Relaxed point defects in SbNa2KSe3 (P213)

Each is one defect in a periodic cell, named by the atoms that it adds and removes. Nearby atoms may have rearranged, and its site needn't be the most stable one. Unless it was free, the lattice is the bulk crystal's, which may come from another functional.

One K vacancy (K15Na32Sb16Se48, charge -1), relaxed in r2SCAN+rVV10:
111
Lattice="9.1933 -9.1933 -9.1933 9.1933 9.1933 -9.1933 9.1933 -9.1933 9.1933" pbc="T T T"
Na 18.99 -0.638 -14.43
Se 16.041 -1.386 -13.977
Se 20.675 -3.234 -13.652
Na 14.421 -3.962 -13.208
Se 13.906 2.267 -12.407
Sb 16.385 1.987 -11.802
Se 17.027 -4.726 -11.521
Sb 20.38 -2.613 -11.181
K 16.801 -1.573 -10.784
Se 13.654 -2.335 -10.582
Na 14.378 -5.189 -9.78
Na 23.587 -5.209 -9.785
Na 13.172 0.609 -9.802
Na 14.363 4.014 -9.787
Se 16.108 -7.81 -9.33
Se 25.275 -7.768 -9.281
Se 16.108 1.383 -9.325
Se 11.513 -5.98 -9.078
Se 20.707 -5.973 -9.064
Se 11.52 3.198 -9.063
Na 9.668 -8.717 -8.719
Na 18.97 -8.608 -8.612
Na 17.766 -5.194 -8.566
Na 9.773 0.586 -8.608
Se 9.057 -2.28 -7.816
Se 18.249 -2.261 -7.83
Se 9.105 6.886 -7.774
K 12.221 -3.038 -7.613
K 21.394 -3.023 -7.604
K 12.222 6.154 -7.625
Sb 15.777 -1.978 -7.176
Se 12.404 -9.076 -6.875
Se 21.583 -9.061 -6.865
Se 15.169 -4.462 -6.923
Se 12.413 0.119 -6.855
Sb 11.781 -6.605 -6.608
Sb 20.979 -6.584 -6.588
Sb 11.8 2.594 -6.587
K 15.35 -7.612 -6.165
K 24.542 -7.624 -6.162
K 15.373 1.557 -6.146
Se 9.312 -6.876 -5.983
Se 18.505 -6.855 -5.975
Se 9.326 2.321 -5.973
Na 18.997 -9.803 -5.213
Na 8.605 -4.013 -5.188
Na 9.829 -0.628 -5.194
Na 18.977 -0.628 -5.17
Na 8.602 5.203 -5.208
Na 17.774 -3.978 -5.142
Se 16.057 -10.582 -4.735
Se 6.869 -1.365 -4.727
Se 16.087 -1.408 -4.701
Se 20.653 -12.404 -4.484
Se 11.46 -3.219 -4.466
Se 20.623 -3.214 -4.456
Na 14.424 -13.211 -3.966
Na 13.201 -9.783 -4.013
Na 22.403 -9.784 -4.023
Na 5.177 -3.966 -3.959
Na 13.247 -0.613 -3.978
Na 14.45 -3.938 -3.935
Se 13.922 -6.928 -3.217
Se 13.933 2.236 -3.215
Se 4.74 2.292 -3.237
K 10.774 -6.166 -3.038
K 19.943 -6.144 -3.015
K 10.785 3.008 -3.024
Sb 16.407 -7.175 -2.608
Sb 16.406 1.897 -2.568
Sb 7.212 1.994 -2.612
Se 17.005 -13.976 -2.352
Se 10.578 -9.33 -2.274
Se 19.77 -9.323 -2.272
Se 7.81 -4.734 -2.332
Se 16.981 -4.702 -2.303
Se 10.563 -0.139 -2.256
Sb 20.375 -11.801 -2.006
Sb 11.213 -2.61 -1.982
Sb 20.284 -2.564 -1.987
K 16.813 -10.786 -1.587
K 7.603 -1.586 -1.573
Se 13.66 -11.526 -1.368
Se 4.41 -2.353 -1.387
Se 13.685 -2.308 -1.408
Na 13.188 -8.568 -0.62
Na 14.408 -5.143 -0.611
Na 3.956 0.601 -0.634
Na 13.219 0.582 -0.629
Se 16.123 -7.829 -0.138
Se 11.53 -5.975 0.115
Na 17.754 -14.43 0.593
Na 9.778 -8.614 0.584
Na 8.584 -5.214 0.607
Na 17.758 -5.172 0.586
Se 9.061 -2.278 1.379
K 12.239 -3.016 1.554
Sb 15.818 -1.981 1.896
Sb 15.775 -11.177 1.992
Sb 6.582 -2.003 1.984
Se 15.17 -4.452 2.24
Se 15.149 -13.647 2.291
Se 12.412 -9.059 2.323
Se 5.977 -4.48 2.268
Sb 11.801 -6.585 2.591
K 15.366 -7.603 3.009
Se 9.326 -6.866 3.196
Na 8.603 -4.023 4.011
Na 13.179 -9.784 5.201
K 10.765 -6.161 6.153
Se 10.622 -9.278 6.891

One Na vacancy (K16Na31Sb16Se48, charge -1), loosely relaxed in r2SCAN+rVV10:
111
Lattice="9.1933 -9.1933 -9.1933 9.1933 9.1933 -9.1933 9.1933 -9.1933 9.1933" pbc="T T T"
K 15.392 1.529 -15.384
Se 16.056 -1.411 -13.934
Se 20.645 -3.236 -13.683
Na 14.393 -3.993 -13.176
Se 13.922 2.263 -12.426
Se 16.993 -4.737 -11.511
Sb 11.182 -2.615 -11.182
Sb 20.368 -2.601 -11.219
K 16.813 -1.579 -10.787
Se 13.658 -2.319 -10.583
Na 12.939 -8.574 -9.763
Na 14.376 -5.187 -9.768
Na 23.541 -5.19 -9.797
Na 13.167 0.622 -9.818
Na 14.365 4.013 -9.793
Se 25.107 -7.773 -9.352
Se 16.07 -7.823 -9.324
Se 16.11 1.378 -9.335
Se 20.673 -5.973 -9.066
Se 11.579 -5.913 -9.081
Se 11.516 3.197 -9.07
Na 18.941 -8.6 -8.6
Na 8.627 -5.45 -8.579
Na 17.751 -5.22 -8.566
Na 9.792 0.551 -8.598
Se 9.066 -2.318 -7.829
Se 18.257 -2.262 -7.839
Se 9.037 6.722 -7.778
K 12.234 -3.034 -7.605
Sb 15.791 -1.974 -7.178
Se 21.581 -9.065 -6.87
Se 15.193 -4.451 -6.902
Se 12.417 0.134 -6.87
Se 12.475 -9.078 -6.81
Sb 11.762 -6.625 -6.627
Sb 20.99 -6.584 -6.592
Sb 11.797 2.607 -6.588
K 15.353 -7.6 -6.154
K 6.175 1.538 -6.174
K 15.373 1.571 -6.176
Se 18.518 -6.868 -5.969
Se 9.324 2.287 -5.975
Se 9.309 -6.81 -5.916
Na 9.811 -9.764 -5.45
Na 19.004 -9.814 -5.212
Na 8.618 -4.014 -5.196
Na 17.806 -4.009 -5.175
Na 9.822 -0.639 -5.222
Na 8.591 5.154 -5.193
Se 16.071 -10.579 -4.73
Se 6.881 -1.398 -4.741
Se 16.091 -1.374 -4.698
Se 20.644 -12.42 -4.468
Se 20.68 -3.293 -4.52
Se 11.481 -3.191 -4.457
Na 14.388 -13.175 -3.995
Na 13.196 -9.769 -4.014
Na 22.401 -9.786 -4.021
Na 5.209 -3.991 -3.998
Na 14.429 -3.954 -3.956
Na 13.212 -0.578 -4.009
Se 13.869 2.297 -3.299
Se 13.932 -6.903 -3.192
Se 4.71 2.266 -3.24
K 19.915 -15.38 -2.998
K 10.785 -6.154 -3.038
K 19.956 -6.17 -3.015
K 10.732 3.021 -3.022
Sb 7.208 -7.201 -2.617
Sb 16.412 -7.176 -2.598
Sb 7.173 1.985 -2.6
Sb 16.318 1.99 -2.602
Se 16.979 -13.933 -2.333
Se 10.564 -9.321 -2.309
Se 19.763 -9.33 -2.269
Se 7.813 -4.727 -2.321
Se 17.013 -4.697 -2.301
Se 10.553 -0.132 -2.26
Sb 20.377 -2.599 -2.069
Sb 11.211 -2.599 -1.978
K 16.806 -10.789 -1.574
K 7.6 -1.574 -1.582
K 16.933 -1.455 -1.456
Se 13.647 -11.515 -1.401
Se 4.456 -2.335 -1.417
Se 13.69 -2.304 -1.379
Na 13.163 -8.566 -0.636
Na 14.378 -5.176 -0.58
Na 13.1 0.637 -0.644
Se 16.124 -7.837 -0.133
Se 11.516 -5.968 0.128
Na 9.783 -8.6 0.558
Na 17.743 -5.285 0.636
Na 8.574 -5.213 0.616
Se 9.053 -2.275 1.371
K 12.212 -12.211 1.536
K 3.002 -2.995 1.521
K 12.211 -3.013 1.567
Sb 15.788 -11.214 1.979
Sb 15.786 -2.069 1.987
Sb 6.575 -1.985 1.985
Se 15.142 -13.676 2.263
Se 12.411 -9.061 2.291
Se 5.96 -4.463 2.258
Se 15.086 -4.517 2.296
Sb 11.799 -6.587 2.603
Se 9.319 -6.87 3.196
Na 9.838 -9.839 3.916
Na 8.595 -4.021 4.012
Na 13.201 -9.789 5.158
Se 10.616 -9.346 6.73
